Relaxed structures from a DFT study of S on Si's site at the stacking fault on (110) in MoSi2 (I4/mmm)

They can include metastable forms and reference structures, such as a clean host or a free molecule. Learned potentials proposed many of the starting structures, and made any amorphous part.

A guest at one site (Mo44SSi87), relaxed in r2SCAN:
132
Lattice="9.035 0 0 4.4965 7.8366 0 -2.2587 0 24.8242" pbc="T T T"
Si 1.116 0.647 1.169
Si 5.633 0.647 1.17
Mo 3.385 1.961 1.175
Mo 7.903 1.961 1.177
Si 5.654 3.275 1.168
Si 10.17 3.275 1.17
Si 3.364 4.566 1.17
Si 7.882 4.566 1.17
Mo 5.633 5.88 1.177
Mo 10.15 5.879 1.176
Si 7.901 7.193 1.17
Si 12.418 7.193 1.17
Mo 0 0.003 3.445
Mo 4.519 0.004 3.442
Si 2.271 1.319 3.427
Si 6.787 1.318 3.429
Si 4.5 2.609 3.423
Si 9.015 2.608 3.43
Mo 2.25 3.923 3.442
Mo 6.767 3.923 3.443
Si 4.519 5.237 3.43
Si 9.036 5.237 3.43
Si 6.746 6.526 3.431
Si 11.263 6.526 3.431
Si 1.109 0.647 5.677
Si 5.63 0.652 5.688
Mo 3.386 1.967 5.701
Mo 7.898 1.968 5.711
Si 5.654 3.28 5.692
Si 10.172 3.283 5.687
Si 3.362 4.57 5.689
Si 7.876 4.568 5.689
Mo 5.633 5.879 5.712
Mo 10.146 5.883 5.713
Si 7.903 7.198 5.691
Si 12.419 7.198 5.698
Si 2.281 1.33 7.879
Si 9.009 2.624 7.941
Si 11.26 6.532 7.948
Mo 0.001 0.008 7.971
Mo 4.514 0.015 7.985
Si 6.792 1.314 7.958
Si 4.495 2.615 7.959
Mo 2.251 3.923 7.98
Mo 6.761 3.92 7.999
Si 4.514 5.241 7.956
Si 9.033 5.237 7.958
Si 6.747 6.527 7.953
S 1.123 0.678 10.248
Si 5.659 0.66 10.208
Mo 7.95 1.938 10.222
Mo 3.351 1.956 10.222
Si 1.101 3.341 10.216
Si 5.596 3.291 10.211
Si 3.398 4.57 10.214
Si 7.899 4.569 10.215
Mo 5.622 5.927 10.214
Mo 10.14 5.888 10.223
Si 3.304 7.167 10.2
Si 7.916 7.169 10.214
Mo 1.126 1.931 12.398
Mo 5.642 1.961 12.41
Si 3.364 3.269 12.436
Si 7.874 3.27 12.433
Si 5.641 4.559 12.434
Si 10.17 4.563 12.449
Mo 3.378 5.871 12.435
Mo 7.872 5.88 12.429
Si 10.124 7.191 12.436
Si 3.41 0.639 12.452
Si 7.906 0.633 12.457
Si 5.61 7.139 12.536
Si 0.016 1.309 14.688
Si 4.53 1.307 14.693
Si 2.239 2.594 14.684
Si 6.754 2.6 14.687
Mo 4.504 3.906 14.67
Mo 9.024 3.909 14.655
Si 2.259 5.22 14.693
Si 6.776 5.218 14.696
Si 4.479 6.51 14.715
Si 9.003 6.517 14.693
Mo 6.762 7.827 14.683
Mo 11.272 7.831 14.664
Mo 1.125 1.955 16.935
Mo 5.644 1.952 16.936
Mo 3.372 5.871 16.938
Mo 7.893 5.868 16.936
Si -1.146 0.639 16.954
Si 3.374 0.638 16.96
Si 3.396 3.267 16.954
Si 7.914 3.268 16.954
Si 1.102 4.554 16.954
Si 5.62 4.554 16.957
Si 5.646 7.186 16.96
Si 10.162 7.186 16.957
Si 0.012 1.31 19.214
Si 4.53 1.31 19.215
Si 2.238 2.6 19.214
Si 6.756 2.6 19.214
Mo 4.508 3.914 19.203
Mo 9.025 3.914 19.204
Si 2.259 5.228 19.216
Si 6.778 5.228 19.215
Si 4.487 6.518 19.216
Si 9.005 6.517 19.215
Mo 6.757 7.832 19.204
Mo 11.274 7.832 19.204
Si -1.143 0.643 21.475
Si 3.374 0.643 21.475
Mo 1.125 1.957 21.47
Mo 5.643 1.957 21.47
Si 3.394 3.271 21.475
Si 7.911 3.271 21.475
Si 1.104 4.561 21.475
Si 5.622 4.561 21.474
Mo 3.373 5.875 21.47
Mo 7.891 5.875 21.47
Si 5.642 7.189 21.476
Si 10.159 7.189 21.475
Mo 2.26 0 23.735
Mo 6.777 0 23.735
Si 0.011 1.314 23.734
Si 4.529 1.314 23.735
Si 2.239 2.604 23.734
Si 6.757 2.604 23.734
Mo 4.508 3.918 23.735
Mo 9.026 3.918 23.735
Si 2.259 5.232 23.735
Si 6.777 5.232 23.735
Si 4.488 6.522 23.734
Si 9.005 6.522 23.734

A guest at one site (Mo44SSi87), relaxed in r2SCAN:
132
Lattice="9.035 0 0 4.4965 7.8366 0 -2.2587 0 24.8242" pbc="T T T"
Si 1.114 0.645 1.17
Si 5.632 0.646 1.17
Mo 3.383 1.959 1.18
Mo 7.901 1.959 1.178
Si 5.652 3.273 1.168
Si 10.169 3.273 1.171
Si 3.363 4.563 1.17
Si 7.882 4.565 1.164
Mo 5.632 5.878 1.178
Mo 10.149 5.878 1.181
Si 7.9 7.191 1.17
Si 12.417 7.191 1.17
Mo 4.513 0.001 3.449
Si 2.267 1.313 3.434
Si 6.786 1.313 3.43
Si 4.492 2.602 3.428
Si 9.013 2.604 3.431
Mo 2.247 3.914 3.448
Mo 6.767 3.92 3.438
Si 4.516 5.233 3.429
Si 9.033 5.231 3.434
Si 6.744 6.522 3.43
Si 11.259 6.521 3.432
Mo 4.493 7.835 3.446
Si 5.668 3.283 5.631
Si 1.108 0.642 5.687
Si 5.638 0.632 5.685
Mo 3.39 1.964 5.732
Mo 7.894 1.958 5.713
Si 10.166 3.27 5.694
Si 3.356 4.575 5.685
Si 7.873 4.56 5.706
Mo 5.628 5.873 5.711
Mo 10.143 5.873 5.712
Si 7.895 7.19 5.694
Si 12.415 7.19 5.693
Mo 4.514 0.021 7.975
Si 2.19 1.267 7.962
Si 6.826 1.271 7.969
S 4.451 2.582 7.967
Si 8.996 2.623 7.965
Mo 2.264 3.904 7.982
Mo 6.74 3.901 7.979
Si 9.018 5.221 7.964
Si 4.5 5.291 7.962
Si 6.75 6.503 7.963
Si 11.245 6.519 7.963
Mo 4.486 7.833 7.978
Si 1.144 0.643 10.226
Si 5.67 0.644 10.231
Mo 3.396 1.967 10.165
Mo 7.894 1.961 10.223
Si 1.095 3.274 10.216
Si 3.392 4.576 10.226
Si 7.904 4.569 10.21
Mo 5.634 5.874 10.211
Mo 10.144 5.876 10.209
Si 3.349 7.192 10.22
Si 7.868 7.186 10.215
Si 5.65 3.288 10.287
Si 7.927 0.646 12.442
Si 3.405 0.655 12.43
Mo 1.137 1.958 12.418
Mo 5.643 1.959 12.438
Si 3.375 3.261 12.431
Si 7.883 3.278 12.439
Si 10.173 4.566 12.435
Mo 3.376 5.876 12.424
Mo 7.892 5.882 12.428
Si 5.618 7.189 12.44
Si 10.13 7.187 12.439
Si 5.652 4.577 12.456
Mo 2.261 0.002 14.67
Mo 6.78 0 14.668
Si 0.017 1.314 14.687
Si 4.531 1.312 14.691
Si 2.24 2.607 14.686
Si 6.758 2.608 14.689
Mo 4.51 3.92 14.672
Mo 9.029 3.919 14.666
Si 2.264 5.23 14.687
Si 6.783 5.233 14.692
Si 4.487 6.526 14.689
Si 9.004 6.527 14.687
Si -1.144 0.645 16.95
Mo 1.127 1.961 16.938
Mo 5.645 1.96 16.939
Si 1.104 4.563 16.95
Mo 3.375 5.879 16.939
Mo 7.894 5.878 16.938
Si 5.646 7.194 16.95
Si 10.164 7.194 16.95
Si 3.373 0.645 16.951
Si 3.397 3.275 16.951
Si 7.916 3.276 16.95
Si 5.621 4.563 16.951
Mo 2.261 0.001 19.205
Mo 6.779 0.001 19.206
Si 0.013 1.315 19.211
Si 4.531 1.315 19.211
Si 2.239 2.605 19.211
Si 6.757 2.605 19.211
Mo 4.509 3.919 19.205
Mo 9.027 3.92 19.206
Si 2.261 5.234 19.211
Si 6.779 5.234 19.211
Si 4.488 6.523 19.211
Si 9.006 6.523 19.211
Si -1.143 0.646 21.472
Si 3.374 0.646 21.472
Mo 1.125 1.96 21.471
Mo 5.643 1.96 21.471
Si 3.394 3.274 21.472
Si 7.912 3.274 21.473
Si 1.105 4.564 21.472
Si 5.623 4.564 21.472
Mo 3.374 5.878 21.471
Mo 7.891 5.878 21.472
Si 5.642 7.192 21.473
Si 10.16 7.192 21.473
Mo 2.26 0 23.737
Mo 6.777 0 23.737
Si 0.011 1.314 23.733
Si 4.528 1.314 23.733
Si 2.239 2.605 23.733
Si 6.757 2.605 23.733
Mo 4.508 3.919 23.736
Mo 9.025 3.919 23.737
Si 2.259 5.233 23.733
Si 6.777 5.233 23.732
Si 4.487 6.523 23.733
Si 9.005 6.523 23.734

A guest at one site (Mo44SSi87), relaxed in r2SCAN:
132
Lattice="9.035 0 0 4.4965 7.8366 0 -2.2587 0 24.8242" pbc="T T T"
Si 1.112 0.644 1.166
Si 5.633 0.646 1.167
Mo 3.387 1.961 1.172
Mo 7.902 1.955 1.184
Si 5.652 3.273 1.171
Si 10.17 3.274 1.166
Si 3.364 4.564 1.167
Si 7.88 4.563 1.169
Mo 5.629 5.88 1.184
Mo 10.149 5.877 1.182
Si 7.902 7.191 1.165
Si 12.416 7.19 1.167
Mo 4.515 0.002 3.445
Si 2.288 1.324 3.371
Si 6.785 1.312 3.433
Si 4.496 2.603 3.441
Si 9.01 2.62 3.421
Mo 2.249 3.914 3.446
Si 4.515 5.232 3.433
Si 9.034 5.232 3.431
Si 6.757 6.511 3.42
Si 11.261 6.521 3.426
Mo 0.014 0.008 3.477
Mo 6.762 3.916 3.451
S 1.07 0.617 5.694
Si 5.616 0.661 5.7
Mo 3.359 1.945 5.707
Mo 7.922 1.942 5.706
Si 5.639 3.264 5.7
Si 10.157 3.335 5.701
Si 3.369 4.54 5.7
Si 7.865 4.555 5.7
Mo 5.629 5.906 5.706
Mo 10.142 5.873 5.707
Si 7.948 7.149 5.701
Si 12.34 7.146 5.699
Mo 0.013 0.005 7.945
Mo 4.516 -0.001 7.971
Si 2.286 1.319 8.026
Si 6.787 1.308 7.968
Si 4.494 2.605 7.959
Si 9.011 2.621 7.978
Mo 2.249 3.915 7.972
Mo 6.763 3.917 7.966
Si 4.516 5.229 7.967
Si 9.035 5.229 7.97
Si 6.758 6.516 7.978
Si 11.26 6.523 7.975
Si 1.137 0.646 10.223
Si 5.66 0.647 10.22
Mo 3.387 1.961 10.223
Mo 7.902 1.956 10.209
Si 1.107 3.272 10.224
Si 5.622 3.271 10.216
Si 3.391 4.566 10.221
Si 7.907 4.564 10.221
Mo 5.628 5.881 10.207
Mo 10.148 5.877 10.214
Si 3.353 7.19 10.222
Si 7.874 7.19 10.223
Si 3.403 0.648 12.439
Si 7.92 0.65 12.437
Mo 1.123 1.961 12.429
Mo 5.644 1.96 12.428
Si 3.363 3.274 12.44
Si 7.881 3.269 12.436
Si 5.651 4.567 12.435
Si 10.169 4.568 12.438
Mo 3.374 5.879 12.428
Mo 7.888 5.878 12.427
Si 5.612 7.189 12.438
Si 10.129 7.19 12.437
Mo 2.26 0.001 14.67
Mo 6.776 0.001 14.67
Si 0.013 1.313 14.686
Si 4.531 1.313 14.686
Si 2.236 2.607 14.686
Si 6.754 2.608 14.686
Mo 4.507 3.919 14.67
Mo 9.025 3.919 14.67
Si 2.261 5.231 14.686
Si 6.779 5.231 14.686
Si 4.484 6.526 14.686
Si 9.002 6.526 14.686
Si -1.146 0.645 16.948
Si 3.372 0.645 16.948
Mo 1.125 1.96 16.939
Mo 5.643 1.96 16.939
Si 3.396 3.275 16.948
Si 7.914 3.275 16.948
Si 1.102 4.563 16.948
Si 5.62 4.563 16.948
Mo 3.373 5.878 16.94
Mo 7.891 5.878 16.94
Si 5.644 7.194 16.948
Si 10.162 7.194 16.948
Mo 2.26 0.001 19.206
Mo 6.777 0.001 19.206
Si 0.012 1.315 19.209
Si 4.53 1.315 19.209
Si 2.239 2.605 19.209
Si 6.756 2.605 19.209
Mo 4.508 3.919 19.207
Mo 9.026 3.919 19.206
Si 2.26 5.234 19.209
Si 6.778 5.234 19.21
Si 4.487 6.523 19.209
Si 9.004 6.523 19.209
Si -1.143 0.646 21.47
Si 3.375 0.646 21.47
Mo 1.125 1.96 21.472
Mo 5.643 1.96 21.473
Si 3.394 3.274 21.469
Si 7.911 3.274 21.471
Si 1.105 4.565 21.47
Si 5.623 4.565 21.471
Mo 3.373 5.878 21.473
Mo 7.891 5.878 21.473
Si 5.642 7.192 21.471
Si 10.159 7.192 21.471
Mo 2.261 0.001 23.738
Mo 6.777 0.001 23.741
Si 0.012 1.315 23.73
Si 4.528 1.315 23.732
Si 2.241 2.606 23.726
Si 6.757 2.605 23.732
Mo 4.509 3.919 23.741
Mo 9.026 3.919 23.738
Si 2.259 5.232 23.732
Si 6.777 5.233 23.731
Si 4.488 6.524 23.732
Si 9.005 6.523 23.731

A guest at one site (Mo44SSi87), relaxed in r2SCAN:
132
Lattice="9.035 0 0 4.4965 7.8366 0 -2.2587 0 24.8242" pbc="T T T"
S 1.073 0.621 1.173
Si 5.618 0.663 1.174
Mo 3.36 1.946 1.176
Mo 7.926 1.941 1.176
Si 5.636 3.264 1.174
Si 10.154 3.334 1.175
Si 3.371 4.542 1.174
Si 7.867 4.556 1.174
Mo 5.629 5.908 1.176
Mo 10.141 5.873 1.176
Si 7.945 7.147 1.175
Si 12.338 7.145 1.174
Mo 0.012 0.007 3.408
Mo 4.514 0.001 3.437
Si 6.785 1.312 3.442
Si 4.495 2.603 3.432
Mo 2.248 3.914 3.437
Mo 6.761 3.916 3.431
Si 4.515 5.232 3.442
Si 9.034 5.232 3.444
Si 11.261 6.521 3.448
Si 2.287 1.325 3.504
Si 9.01 2.62 3.454
Si 6.756 6.511 3.454
Si 1.109 0.642 5.708
Si 5.631 0.645 5.707
Mo 3.386 1.961 5.71
Mo 7.901 1.956 5.699
Si 5.654 3.274 5.704
Si 10.172 3.276 5.709
Si 3.362 4.563 5.707
Si 7.877 4.562 5.706
Mo 5.629 5.88 5.699
Mo 10.148 5.877 5.701
Si 7.904 7.193 5.709
Si 12.418 7.192 5.705
Mo 0.001 0 7.97
Mo 4.52 0.001 7.973
Si 2.273 1.312 7.969
Si 6.789 1.312 7.968
Si 4.499 2.609 7.973
Si 9.014 2.607 7.967
Mo 2.251 3.92 7.973
Mo 6.768 3.919 7.969
Si 4.521 5.23 7.968
Si 9.038 5.23 7.969
Si 6.745 6.526 7.968
Si 11.262 6.525 7.968
Si 1.144 0.648 10.218
Si 5.662 0.648 10.218
Mo 3.385 1.96 10.217
Mo 7.902 1.96 10.215
Si 1.107 3.272 10.218
Si 5.625 3.272 10.219
Si 3.393 4.567 10.218
Si 7.91 4.567 10.217
Mo 5.633 5.878 10.215
Mo 10.15 5.878 10.216
Si 3.355 7.19 10.217
Si 7.873 7.19 10.218
Si 3.403 0.649 12.433
Si 7.921 0.649 12.433
Mo 1.125 1.96 12.429
Mo 5.643 1.96 12.43
Si 3.365 3.272 12.433
Si 7.882 3.271 12.433
Si 5.652 4.567 12.433
Si 10.169 4.567 12.433
Mo 3.373 5.878 12.429
Mo 7.89 5.878 12.43
Si 5.613 7.19 12.433
Si 10.13 7.19 12.433
Mo 2.259 0.001 14.672
Mo 6.777 0.001 14.672
Si 0.013 1.312 14.682
Si 4.531 1.312 14.683
Si 2.237 2.607 14.682
Si 6.754 2.607 14.682
Mo 4.508 3.919 14.672
Mo 9.025 3.919 14.672
Si 2.261 5.231 14.683
Si 6.779 5.231 14.683
Si 4.485 6.526 14.682
Si 9.002 6.526 14.682
Si -1.146 0.645 16.944
Si 3.372 0.645 16.944
Mo 1.125 1.96 16.941
Mo 5.643 1.96 16.942
Si 3.397 3.276 16.943
Si 7.914 3.275 16.944
Si 1.103 4.563 16.944
Si 5.62 4.563 16.945
Mo 3.374 5.878 16.942
Mo 7.891 5.878 16.942
Si 5.644 7.193 16.944
Si 10.162 7.193 16.944
Mo 2.26 0.001 19.209
Mo 6.777 0.001 19.211
Si 0.012 1.315 19.204
Si 4.529 1.315 19.205
Si 2.24 2.606 19.2
Si 6.756 2.604 19.206
Mo 4.509 3.919 19.212
Mo 9.026 3.919 19.208
Si 2.26 5.233 19.206
Si 6.777 5.233 19.205
Si 4.487 6.523 19.206
Si 9.004 6.523 19.205
Si -1.148 0.644 21.465
Si 3.374 0.646 21.466
Mo 1.127 1.961 21.469
Mo 5.642 1.956 21.479
Si 3.392 3.273 21.47
Si 7.911 3.274 21.464
Si 1.105 4.564 21.466
Si 5.62 4.563 21.467
Mo 3.369 5.879 21.479
Mo 7.889 5.877 21.477
Si 5.642 7.191 21.465
Si 10.157 7.191 21.468
Mo 2.255 0.002 23.74
Si 0.028 1.324 23.669
Si 4.525 1.311 23.731
Si 2.237 2.603 23.74
Si 6.751 2.62 23.719
Mo 4.502 3.916 23.746
Mo 9.024 3.914 23.741
Si 2.255 5.231 23.731
Si 6.774 5.231 23.729
Si 4.498 6.511 23.719
Si 9.003 6.522 23.724
Mo 6.788 0.007 23.77

A guest at one site (Mo44SSi87), relaxed in r2SCAN:
132
Lattice="9.035 0 0 4.4965 7.8366 0 -2.2587 0 24.8242" pbc="T T T"
Mo 3.396 1.967 1.142
Si 1.114 0.645 1.186
Si 5.644 0.634 1.191
Mo 7.897 1.961 1.171
Si 5.67 3.284 1.241
Si 10.167 3.271 1.179
Si 3.359 4.58 1.191
Si 7.879 4.563 1.169
Mo 5.631 5.874 1.171
Mo 10.145 5.875 1.166
Si 7.897 7.191 1.179
Si 12.416 7.191 1.181
Mo 0 0 3.435
Mo 4.515 0.002 3.433
Si 2.268 1.314 3.443
Si 6.789 1.314 3.446
Si 4.493 2.602 3.446
Si 9.015 2.605 3.444
Mo 2.249 3.915 3.433
Mo 6.769 3.92 3.444
Si 4.518 5.234 3.446
Si 9.035 5.233 3.441
Si 6.746 6.523 3.444
Si 11.261 6.522 3.443
Si 1.113 0.644 5.705
Si 5.631 0.645 5.704
Mo 3.384 1.96 5.702
Mo 7.902 1.96 5.705
Si 5.655 3.275 5.706
Si 10.172 3.275 5.705
Si 3.362 4.563 5.705
Si 7.881 4.564 5.71
Mo 5.633 5.879 5.705
Mo 10.15 5.879 5.702
Si 7.903 7.193 5.705
Si 12.42 7.193 5.705
Mo 0.001 0.001 7.974
Mo 4.519 0.001 7.973
Si 2.272 1.312 7.966
Si 6.79 1.312 7.967
Si 4.496 2.607 7.967
Si 9.014 2.607 7.966
Mo 2.25 3.919 7.973
Mo 6.767 3.919 7.974
Si 4.521 5.231 7.967
Si 9.039 5.231 7.968
Si 6.744 6.526 7.966
Si 11.262 6.526 7.966
Si 1.145 0.648 10.216
Si 5.662 0.648 10.216
Mo 3.384 1.96 10.217
Mo 7.902 1.96 10.217
Si 1.106 3.271 10.216
Si 5.624 3.271 10.216
Si 3.393 4.566 10.216
Si 7.91 4.566 10.216
Mo 5.633 5.878 10.217
Mo 10.15 5.878 10.217
Si 3.354 7.189 10.216
Si 7.872 7.19 10.216
Si 3.403 0.648 12.431
Si 7.92 0.648 12.431
Mo 1.125 1.96 12.43
Mo 5.642 1.96 12.43
Si 3.364 3.271 12.431
Si 7.882 3.271 12.431
Si 5.651 4.567 12.431
Si 10.169 4.567 12.431
Mo 3.373 5.878 12.43
Mo 7.891 5.878 12.43
Si 5.613 7.19 12.431
Si 10.13 7.19 12.432
Mo 2.259 0 14.674
Mo 6.777 0 14.673
Si 0.013 1.312 14.681
Si 4.53 1.312 14.681
Si 2.237 2.607 14.68
Si 6.754 2.607 14.681
Mo 4.508 3.919 14.673
Mo 9.025 3.919 14.674
Si 2.261 5.23 14.681
Si 6.779 5.231 14.68
Si 4.485 6.526 14.68
Si 9.003 6.526 14.681
Si -1.146 0.644 16.942
Si 3.372 0.645 16.943
Mo 1.125 1.959 16.945
Mo 5.643 1.96 16.942
Si 3.396 3.275 16.941
Si 7.913 3.275 16.942
Si 1.103 4.563 16.943
Si 5.622 4.564 16.937
Mo 3.374 5.878 16.942
Mo 7.891 5.878 16.945
Si 5.644 7.193 16.942
Si 10.162 7.193 16.942
Mo 2.256 0.002 19.214
Mo 6.776 0 19.212
Si 0.01 1.313 19.204
Si 4.53 1.314 19.201
Si 2.234 2.602 19.202
Si 6.756 2.605 19.203
Mo 4.51 3.92 19.203
Mo 9.025 3.915 19.214
Si 2.26 5.234 19.201
Si 6.776 5.232 19.206
Si 4.487 6.523 19.203
Si 9.003 6.522 19.204
Si 3.411 3.284 21.406
Si -1.145 0.645 21.462
Si 3.385 0.634 21.456
Mo 1.137 1.967 21.505
Mo 5.638 1.961 21.476
Si 7.908 3.271 21.469
Si 1.1 4.58 21.456
Si 5.62 4.563 21.478
Mo 3.372 5.874 21.476
Mo 7.885 5.875 21.481
Si 5.638 7.191 21.469
Si 10.157 7.191 21.466
Mo 2.256 0.031 23.736
Si -0.069 1.268 23.736
Si 4.573 1.27 23.736
S 2.197 2.581 23.736
Si 6.742 2.623 23.736
Mo 4.484 3.905 23.736
Mo 9.05 3.901 23.736
Si 6.76 5.223 23.736
Si 2.243 5.294 23.736
Si 4.495 6.502 23.736
Si 8.991 6.515 23.736
Mo 11.265 7.832 23.736
